Relaxed crystal structures

Rb2SiS3 (C2/m), relaxed in PBE:
{"group": "C2/m", "cell": {"a": 13.578, "b": 6.963, "c": 9.809, "beta": 125.83}, "sites": [["Rb", "4i", 0.0831, 0, 0.3665], ["Rb", "4i", 0.3085, 0, 0.1861], ["Si", "4i", 0.385, 0, 0.824], ["S", "4g", 0, 0.266, 0], ["S", "4i", 0.2139, 0, 0.7792], ["S", "4i", 0.3878, 0, 0.6131]]}

RbLaS2 (R-3m), relaxed in PBE:
{"group": "R-3m", "cell": {"a": 4.328, "c": 23.047}, "sites": [["Rb", "3a", 0, 0, 0], ["La", "3b", 0, 0, 0.5], ["S", "6c", 0, 0, 0.2325]]}

Rb3TaS4 (I-43m), relaxed in PBE:
{"group": "I-43m", "cell": {"a": 8.181}, "sites": [["Rb", "6b", 0, 0.5, 0.5], ["Ta", "2a", 0, 0, 0], ["S", "8c", 0.1621, 0.1621, 0.1621]]}

RbGaS2 (C2/c), relaxed in PBE:
{"group": "C2/c", "cell": {"a": 8.011, "b": 11.496, "c": 6.007, "beta": 117.54}, "sites": [["Rb", "4e", 0, 0.3602, 0.25], ["Ga", "4e", 0, 0.9941, 0.25], ["S", "8f", 0.1803, 0.1044, 0.1199]]}

RbAcS2 (R-3m), relaxed in PBE:
{"group": "R-3m", "cell": {"a": 4.464, "c": 23.202}, "sites": [["Rb", "3a", 0, 0, 0], ["Ac", "3b", 0, 0, 0.5], ["S", "6c", 0, 0, 0.2344]]}

Rb2HfS3 (C2/m), relaxed in PBE:
{"group": "C2/m", "cell": {"a": 14.394, "b": 7.183, "c": 10.024, "beta": 125.41}, "sites": [["Rb", "4i", 0.078, 0, 0.3626], ["Rb", "4i", 0.3278, 0, 0.2011], ["Hf", "4i", 0.3755, 0, 0.8144], ["S", "4g", 0, 0.2499, 0], ["S", "4i", 0.1971, 0, 0.7739], ["S", "4i", 0.3707, 0, 0.5766]]}

Rb2HfS3 (Cmc21), relaxed in PBE:
{"group": "Cmc2_1", "cell": {"a": 15.01, "b": 8.972, "c": 6.818}, "sites": [["Rb", "8b", 0.1622, 0.3422, 0], ["Hf", "4a", 0, 0.1487, 0.5496], ["S", "8b", 0.1299, 0.2881, 0.4882], ["S", "4a", 0, 0.1018, 0.9033]]}

Rb2HfS3 (Cmc21), relaxed in PBE:
{"group": "Cmc2_1", "cell": {"a": 12.604, "b": 8.791, "c": 6.867}, "sites": [["Rb", "8b", 0.1589, 0.6588, 0.23], ["Hf", "4a", 0, 0.084, 0.249], ["S", "8b", 0.135, 0.0101, -0.008], ["S", "4a", 0, 0.3499, 0.2771]]}

Rb4HfS4 (P-421c), relaxed in PBE:
{"group": "P-42_1c", "cell": {"a": 8.999, "c": 7.964}, "sites": [["Rb", "8e", 0.4162, 0.2032, 0.961], ["Hf", "2a", 0, 0, 0], ["S", "8e", 0.0767, 0.2103, 0.1666]]}

Rb2Zn3S4 (Ibam), relaxed in PBE:
{"group": "Ibam", "cell": {"a": 5.829, "b": 11.24, "c": 13.698}, "sites": [["Rb", "8j", 0.2357, 0.1219, 0], ["Zn", "4b", 0.5, 0, 0.25], ["Zn", "8g", 0, 0.2243, 0.25], ["S", "16k", 0.2205, 0.3667, 0.1524]]}

Rb4SiS4 (P-421c), relaxed in PBE:
{"group": "P-42_1c", "cell": {"a": 8.794, "c": 7.842}, "sites": [["Rb", "8e", 0.4122, 0.2046, 0.9656], ["Si", "2a", 0, 0, 0], ["S", "8e", 0.0707, 0.1909, 0.1558]]}

Rb4ZrS4 (P-421c), relaxed in PBE:
{"group": "P-42_1c", "cell": {"a": 9.016, "c": 7.971}, "sites": [["Rb", "8e", 0.4163, 0.203, 0.9609], ["Zr", "2a", 0, 0, 0], ["S", "8e", 0.0773, 0.2118, 0.1672]]}
